Relaxed point defects in AsP3In4 (P-43m)

Each is one defect in a periodic cell, named by the atoms that it adds and removes. Nearby atoms may have rearranged, and its site needn't be the most stable one. Unless it was free, the lattice is the bulk crystal's, which may come from another functional.

One In vacancy (As8In31P24, net moment 1.5 μB), relaxed in r2SCAN:
63
Lattice="11.9115 0 0 0 11.9115 0 0 0 11.9115" pbc="T T T"
P 2.896 2.896 0.038
As 5.945 5.945 0.002
P 8.966 8.966 0.009
As 0.219 0.219 0.219
In 7.46 1.504 1.504
In 4.385 4.385 1.485
In 10.422 4.402 1.528
In 1.504 7.46 1.504
In 7.478 7.478 1.505
In 4.402 10.422 1.528
In 10.488 10.488 1.477
P 2.896 0.038 2.896
P 0.038 2.896 2.896
P 5.939 2.969 2.969
P 2.969 5.939 2.969
P 8.932 5.95 2.975
P 5.95 8.932 2.975
P 11.907 8.936 2.97
P 8.936 11.907 2.97
In 4.385 1.485 4.385
In 10.422 1.528 4.402
In 1.485 4.385 4.385
In 7.458 4.431 4.431
In 4.431 7.458 4.431
In 10.399 7.468 4.435
In 1.528 10.422 4.402
In 7.468 10.399 4.435
As 5.945 0.002 5.945
P 2.969 2.969 5.939
P 8.932 2.975 5.95
As 0.002 5.945 5.945
P 2.975 8.932 5.95
As 11.904 11.904 5.939
As 5.953 5.953 5.953
P 8.936 8.936 5.96
In 1.504 1.504 7.46
In 7.478 1.505 7.478
In 4.431 4.431 7.458
In 10.399 4.435 7.468
In 1.505 7.478 7.478
In 7.467 7.467 7.467
In 4.435 10.399 7.468
In 10.407 10.407 7.477
P 5.95 2.975 8.932
P 11.907 2.97 8.936
P 2.975 5.95 8.932
P 8.936 5.96 8.936
P 5.96 8.936 8.936
P 2.97 11.907 8.936
P 8.966 0.009 8.966
P 0.009 8.966 8.966
In 4.402 1.528 10.422
In 1.528 4.402 10.422
In 7.468 4.435 10.399
In 4.435 7.468 10.399
In 10.407 7.477 10.407
In 7.477 10.407 10.407
In 10.488 1.477 10.488
In 1.477 10.488 10.488
P 8.936 2.97 11.907
As 11.904 5.939 11.904
P 2.97 8.936 11.907
As 5.939 11.904 11.904
